Relaxed structures from a DFT study of Sc on Si's site at the coherent twin boundary on (111) in Si (Fd-3m)

They can include metastable forms, forms that only their symmetry keeps from distorting, and reference structures, such as a clean host or a free molecule. Many lattices were held, and may come from another functional. Learned potentials proposed many of the starting structures, and made any amorphous part.

A periodic cell with the fault and a point defect at one site (1 Sc and 287 Si atoms, charge -1), relaxed in r2SCAN:
288
Lattice="11.54 -6.6626 0 0 13.3252 0 0 0 37.7229" pbc="T T T"
Sc 11.536 6.662 0.009
Si 5.769 -3.33 2.339
Si 9.62 -3.337 2.337
Si 3.845 0 2.337
Si 7.696 -0.001 2.343
Si 1.925 3.326 2.337
Si 5.775 3.332 2.338
Si 9.622 3.333 2.337
Si 0.002 6.658 2.338
Si 3.849 6.662 2.343
Si 7.7 6.663 2.337
Si 1.923 9.996 2.337
Si 0.003 -0.001 2.607
Si 7.694 -4.442 3.123
Si 5.769 -1.109 3.126
Si 9.619 -1.116 3.126
Si 3.85 2.221 3.122
Si 7.7 2.222 3.126
Si 1.926 5.547 3.126
Si 5.777 5.554 3.126
Si 0.002 8.881 3.122
Si 3.845 8.885 3.126
Si 1.949 -1.125 3.18
Si 0.003 2.246 3.18
Si 9.597 5.539 3.18
Si 7.696 -4.443 5.481
Si 1.957 -1.13 5.518
Si 5.773 -1.115 5.485
Si 9.621 -1.11 5.485
Si 3.848 2.219 5.48
Si 7.693 2.22 5.485
Si 0.002 2.256 5.518
Si 5.772 5.548 5.485
Si 9.588 5.533 5.518
Si 1.923 5.553 5.485
Si 0.002 8.883 5.48
Si 3.852 8.883 5.485
Si 9.62 -5.554 6.266
Si 3.869 -2.233 6.301
Si 7.698 -2.222 6.267
Si 1.925 1.109 6.266
Si 5.771 1.107 6.266
Si 9.618 1.111 6.266
Si 3.847 4.441 6.266
Si 7.676 4.429 6.301
Si 0.002 4.463 6.301
Si 1.927 7.774 6.266
Si 5.774 7.77 6.267
Si 0.002 11.104 6.266
Si 9.617 -5.553 8.62
Si 3.861 -2.23 8.644
Si 7.697 -2.223 8.621
Si 1.927 1.11 8.62
Si 5.771 1.108 8.621
Si 9.618 1.11 8.621
Si 3.847 4.44 8.621
Si 7.682 4.433 8.644
Si 0.002 4.455 8.644
Si 1.926 7.773 8.621
Si 5.773 7.771 8.621
Si 0.002 11.101 8.62
Si 5.782 -3.338 9.423
Si 9.619 -3.331 9.412
Si 0.002 -0.001 9.406
Si 3.85 -0.002 9.412
Si 7.696 -0.001 9.409
Si 1.925 3.331 9.412
Si 5.762 3.324 9.423
Si 9.618 3.33 9.412
Si 0.002 6.673 9.423
Si 3.849 6.661 9.409
Si 7.695 6.66 9.412
Si 1.927 9.992 9.412
Si 5.776 -3.335 11.792
Si 9.618 -3.332 11.785
Si 0.002 -0.001 11.78
Si 3.849 -0.001 11.785
Si 7.695 -0.001 11.783
Si 1.926 3.33 11.785
Si 5.767 3.328 11.792
Si 9.619 3.33 11.785
Si 0.002 6.667 11.792
Si 3.849 6.662 11.783
Si 7.695 6.662 11.785
Si 1.925 9.992 11.785
Si 9.619 -5.554 12.571
Si 3.849 -2.223 12.571
Si 7.697 -2.221 12.575
Si 1.924 1.109 12.571
Si 5.772 1.107 12.575
Si 9.616 1.11 12.575
Si 0.002 4.442 12.571
Si 3.846 4.442 12.575
Si 7.694 4.44 12.571
Si 1.927 7.773 12.575
Si 5.772 7.769 12.575
Si 0.002 11.104 12.571
Si 9.619 -5.553 14.923
Si 3.848 -2.222 14.923
Si 7.696 -2.221 14.926
Si 1.925 1.11 14.923
Si 5.772 1.109 14.926
Si 9.617 1.11 14.926
Si 0.002 4.441 14.923
Si 3.847 4.442 14.926
Si 7.695 4.441 14.923
Si 1.926 7.773 14.926
Si 5.771 7.771 14.926
Si 0.002 11.104 14.923
Si 7.695 -4.443 15.707
Si 1.925 -1.111 15.707
Si 5.771 -1.112 15.709
Si 9.619 -1.111 15.709
Si 0.001 2.22 15.707
Si 3.848 2.22 15.707
Si 7.694 2.221 15.709
Si 1.924 5.552 15.709
Si 5.772 5.551 15.709
Si 9.618 5.551 15.707
Si 0.001 8.883 15.707
Si 3.849 8.883 15.709
Si 7.695 -4.442 18.061
Si 1.925 -1.111 18.06
Si 5.771 -1.111 18.062
Si 9.618 -1.111 18.062
Si 0.001 2.22 18.06
Si 3.848 2.22 18.061
Si 7.695 2.221 18.062
Si 1.924 5.552 18.062
Si 5.772 5.552 18.062
Si 9.618 5.552 18.06
Si 0.001 8.883 18.061
Si 3.848 8.883 18.062
Si 5.771 -3.332 18.845
Si 9.618 -3.332 18.845
Si 0.001 -0.001 18.845
Si 3.847 -0.001 18.845
Si 7.694 0 18.845
Si 1.924 3.331 18.845
Si 5.771 3.331 18.845
Si 9.618 3.331 18.845
Si 0.001 6.662 18.845
Si 3.848 6.662 18.845
Si 7.695 6.662 18.845
Si 1.924 9.994 18.845
Si 5.77 -3.331 21.198
Si 9.618 -3.332 21.199
Si 0.001 0 21.199
Si 3.847 0 21.199
Si 7.694 0 21.198
Si 1.924 3.331 21.199
Si 5.772 3.332 21.198
Si 9.618 3.331 21.199
Si 0.001 6.662 21.198
Si 3.848 6.662 21.198
Si 7.695 6.663 21.199
Si 1.924 9.994 21.199
Si 9.618 -5.552 21.984
Si 3.847 -2.221 21.983
Si 7.694 -2.222 21.982
Si 1.924 1.11 21.984
Si 5.771 1.111 21.982
Si 9.618 1.11 21.982
Si 0.001 4.441 21.983
Si 3.848 4.441 21.982
Si 7.695 4.442 21.984
Si 1.923 7.773 21.982
Si 5.771 7.773 21.982
Si 0.001 11.104 21.984
Si 9.618 -5.552 24.337
Si 3.847 -2.22 24.337
Si 7.693 -2.222 24.334
Si 1.925 1.111 24.337
Si 5.771 1.112 24.334
Si 9.619 1.11 24.334
Si 0.001 4.441 24.337
Si 3.849 4.441 24.334
Si 7.695 4.442 24.337
Si 1.923 7.772 24.334
Si 5.771 7.774 24.334
Si 0.001 11.104 24.337
Si 7.694 -4.442 25.121
Si 1.923 -1.11 25.122
Si 5.771 -1.108 25.117
Si 9.616 -1.111 25.117
Si 0.001 2.22 25.122
Si 3.848 2.221 25.121
Si 7.696 2.22 25.117
Si 1.926 5.551 25.117
Si 5.771 5.554 25.117
Si 9.618 5.553 25.122
Si 0.001 8.883 25.121
Si 3.846 8.882 25.117
Si 7.693 -4.44 27.473
Si 1.924 -1.11 27.474
Si 5.771 -1.107 27.467
Si 9.615 -1.112 27.467
Si 0.001 2.22 27.474
Si 3.85 2.222 27.473
Si 7.698 2.22 27.467
Si 1.928 5.55 27.467
Si 5.772 5.556 27.467
Si 9.619 5.553 27.474
Si 0.001 8.882 27.473
Si 3.845 8.882 27.467
Si 5.764 -3.327 28.248
Si 5.778 3.335 28.248
Si 0.001 6.655 28.248
Si 9.617 -3.331 28.26
Si 0.001 0 28.267
Si 3.848 0 28.26
Si 7.694 0 28.261
Si 1.925 3.332 28.26
Si 9.618 3.331 28.26
Si 3.848 6.663 28.261
Si 7.694 6.663 28.26
Si 1.925 9.994 28.26
Si 5.757 -3.323 30.616
Si 9.615 -3.332 30.633
Si 0.001 0 30.642
Si 3.849 0.003 30.633
Si 7.695 0 30.636
Si 1.927 3.331 30.633
Si 5.786 3.34 30.616
Si 9.62 3.33 30.633
Si 0.001 6.646 30.616
Si 3.848 6.663 30.636
Si 7.694 6.665 30.633
Si 1.923 9.992 30.633
Si 7.675 -4.43 31.394
Si 1.927 -1.111 31.428
Si 5.77 -1.108 31.423
Si 9.618 -1.113 31.423
Si 0.001 2.223 31.427
Si 3.868 2.232 31.395
Si 7.698 2.222 31.423
Si 1.926 5.55 31.423
Si 5.773 5.554 31.423
Si 9.616 5.551 31.428
Si 0.001 8.861 31.395
Si 3.845 8.884 31.423
Si 7.677 -4.432 33.735
Si 3.865 2.231 33.736
Si 0.001 8.863 33.736
Si 1.925 -1.111 33.782
Si 5.772 -1.109 33.78
Si 9.617 -1.111 33.78
Si 0.002 2.22 33.782
Si 7.696 2.22 33.78
Si 1.926 5.552 33.78
Si 5.771 5.553 33.78
Si 9.619 5.552 33.782
Si 3.847 8.882 33.78
Si 9.584 -5.533 34.52
Si 1.959 1.13 34.522
Si 0.002 11.065 34.522
Si 3.848 -2.221 34.565
Si 7.693 -2.223 34.564
Si 5.771 1.113 34.564
Si 9.621 1.109 34.564
Si 0.002 4.441 34.565
Si 3.85 4.44 34.564
Si 7.695 4.442 34.565
Si 1.923 7.772 34.564
Si 5.772 7.775 34.564
Si 9.431 -5.444 36.834
Si 2.107 1.214 36.837
Si 0.003 10.891 36.836
Si 3.844 -2.219 36.923
Si 7.675 -2.195 36.927
Si 5.804 1.114 36.926
Si 9.606 1.08 36.926
Si 0.002 4.435 36.922
Si 7.7 4.444 36.922
Si 3.868 4.466 36.926
Si 1.938 7.742 36.926
Si 5.739 7.776 36.927
Si 5.768 -3.33 37.702
Si 9.586 -3.296 37.697
Si 3.895 0.01 37.697
Si 7.695 0 37.707
Si 5.776 3.333 37.702
Si 9.605 3.286 37.697
Si 1.957 3.364 37.697
Si 0.002 6.657 37.702
Si 3.848 6.662 37.707
Si 7.648 6.672 37.697
Si 1.94 9.947 37.697
